Computed properties of Rb3Cu2I5 (Immm)

This crystal was derived from Rb3Li2I5 (Imm2; itself a constructed crystal) by replacing Li by Na, then replacing Na by Cu.

Method
HSE06: hybrid DFT (our DFT code), gave the structure
r2SCAN: meta-GGA DFT (our DFT code), relaxed for itself
LDA+U: plane-wave DFT (VASP; U = 5.2 eV on Cu d), at the HSE06 geometry

Computing times, on virtual CPUs of a shared Intel Xeon server
Method | k-points | One run
HSE06 (our DFT code) | 4×4×4 | 92 s on 6 CPUs
r2SCAN (our DFT code) | 5×5×5 | 2.8 min on 1 CPU
LDA+U (VASP) | 5×5×5 | not given
r2SCAN+rVV10 (our DFT code) | 5×5×5 | 1.7 min on 1 CPU
M05 (VASP) | 3×3×3 | not given
One run is the wall time to compute the 10-atom cell from scratch, at fixed geometry with those k-points, plus any analysis of its bands, orbitals and charges, which differs between methods. Semilocal runs correct the energies, forces and stresses of HSE06 (our DFT code) for a coarse k-mesh, and a single run's time leaves them out.

A machine-learned potential finds that this structure, once disturbed, distorts and gains at least 18 meV per atom. Spin-orbit coupling is left out of the properties listed below, though the crystal holds I. The formation energy's elemental references include the I2 molecule. The HSE06 k-mesh is coarse, which can put its gap about 0.05 eV off.

Structure
data_Rb3Cu2I5
_symmetry_space_group_name_H-M 'Immm'
_symmetry_Int_Tables_number 71
_cell_length_a 4.513
_cell_length_b 6.549
_cell_length_c 25.993
_cell_angle_alpha 90
_cell_angle_beta 90
_cell_angle_gamma 90
loop_
_atom_site_label
_atom_site_fract_x
_atom_site_fract_y
_atom_site_fract_z
Cu1 0.5 0 0.2155
Rb1 0 0 0
Rb2 0 0.5 0.1214
I1 0 0 0.5
I2 0 0 0.2662
I3 0.5 0 0.1162

Properties
Property | HSE06 | r2SCAN | LDA+U
Band gap (eV) | 3.31 | 2.28 | 2.31
Formation energy (eV/atom) | −1.149 | −1.183 | n/a
Volume per atom (Å³) | 38.42 | 37.48 | n/a
Harmonic-mean electron mass (m_e) | n/a | 0.396 | n/a

AK13 in the program VASP disagrees on the harmonic-mean electron mass, giving 0.549 m_e. M05 typically makes a semiconductor's gap 0.8 eV too wide. The hybrid M05 in the program VASP disagrees on the band gap, giving 4.28 eV.

Stability
At 0 K, HSE06 finds it unstable, with imaginary vibration at the zone centre (down to 66i cm⁻¹).